Relaxed structures from a DFT study of these cases:
- Al in place of one Ti atom 1.3 Å below the Al-terminated Al3Ti(110) surface
- Al in place of one Ti atom 4.0 Å below the Al-terminated Al3Ti(110) surface

They can include metastable forms, forms that only their symmetry keeps from distorting, and reference structures, such as a clean host or a free molecule. Many lattices were held, and may come from another functional. Learned potentials proposed many of the starting structures, and made any amorphous part.

A slab (43 Al and 11 Ti atoms), relaxed in rev-vdW-DF2 with the first 18 atoms held:
54
Lattice="9.1961 0 0 -4.0263 7.6053 0 0 0 24.3" pbc="T T F"
Al 4.598 0 5.5
Al 6.992 1.268 5.5
Al 0.191 2.535 5.5
Al 2.585 3.803 5.5
Al 4.979 5.07 5.5
Al -1.823 6.338 5.5
Ti 0 0 6.854
Al 2.394 1.268 6.854
Ti 4.789 2.535 6.854
Al -2.013 3.803 6.854
Ti 0.381 5.07 6.854
Al 2.776 6.338 6.854
Al 4.598 0 8.209
Al 6.992 1.268 8.209
Al 0.191 2.535 8.209
Al 2.585 3.803 8.209
Al 4.979 5.07 8.209
Al -1.823 6.338 8.209
Ti 2.391 1.266 9.626
Al 4.789 2.535 9.572
Ti -2.009 3.805 9.626
Al 0.384 5.072 9.558
Al 5.167 7.603 9.558
Ti 2.775 6.338 9.666
Al 6.993 1.261 10.938
Al 0.191 2.535 10.927
Al 2.584 3.81 10.938
Al 4.974 5.075 10.938
Al -1.822 6.338 10.927
Al 0.577 7.601 10.938
Ti 0.011 0.006 12.243
Ti 0.37 5.065 12.244
Al 2.398 1.27 12.307
Ti 4.788 2.535 12.286
Al 7.178 3.801 12.307
Al 2.776 6.338 12.433
Al 7.007 1.286 13.648
Al 0.19 2.536 13.617
Al 2.569 3.785 13.649
Al 5.003 5.073 13.649
Al -1.824 6.338 13.617
Al 0.547 7.603 13.649
Ti 2.406 1.275 15.012
Ti 7.169 3.796 15.012
Al 0.01 0.007 15.123
Al 4.787 2.536 15.129
Al 0.367 5.065 15.124
Al 2.772 6.339 15.395
Al 0.189 2.536 16.267
Al -1.825 6.339 16.267
Al 4.539 0.11 16.431
Al 6.932 1.376 16.43
Al 2.642 3.696 16.43
Al 5.034 4.963 16.43

A slab (43 Al and 11 Ti atoms), relaxed in rev-vdW-DF2 with the first 18 atoms held:
54
Lattice="9.1961 0 0 -4.0263 7.6053 0 0 0 24.3" pbc="T T F"
Al 4.598 0 5.5
Al 6.992 1.268 5.5
Al 0.191 2.535 5.5
Al 2.585 3.803 5.5
Al 4.979 5.07 5.5
Al -1.823 6.338 5.5
Ti 0 0 6.854
Al 2.394 1.268 6.854
Ti 4.789 2.535 6.854
Al -2.013 3.803 6.854
Ti 0.381 5.07 6.854
Al 2.776 6.338 6.854
Al 4.598 0 8.209
Al 6.992 1.268 8.209
Al 0.191 2.535 8.209
Al 2.585 3.803 8.209
Al 4.979 5.07 8.209
Al -1.823 6.338 8.209
Al 0.006 0.002 9.564
Ti 2.393 1.267 9.64
Al 4.789 2.535 9.597
Ti -2.012 3.803 9.64
Al 0.376 5.066 9.563
Ti 2.775 6.337 9.676
Al 7.018 1.274 10.915
Al 2.558 3.796 10.915
Al 5 5.088 10.915
Al 0.551 7.587 10.915
Al 0.19 2.534 10.952
Al -1.823 6.338 10.952
Ti 0.421 5.091 12.284
Al 2.775 6.338 12.336
Ti 5.129 7.584 12.284
Al 2.352 1.246 12.356
Al -1.973 3.825 12.356
Al 4.788 2.534 12.467
Al 7.033 1.254 13.702
Al 0.19 2.535 13.664
Al 2.543 3.816 13.701
Al 4.991 5.112 13.702
Al -1.823 6.338 13.664
Al 0.56 7.564 13.702
Ti 2.776 6.338 15.01
Ti 2.393 1.267 15.105
Ti -2.01 3.805 15.106
Al 0.003 0.002 15.207
Al 0.38 5.07 15.208
Al 4.79 2.536 15.425
Al 6.999 1.254 16.338
Al 0.191 2.536 16.316
Al 2.581 3.819 16.338
Al 4.971 5.084 16.338
Al -1.822 6.338 16.316
Al 0.582 7.593 16.338
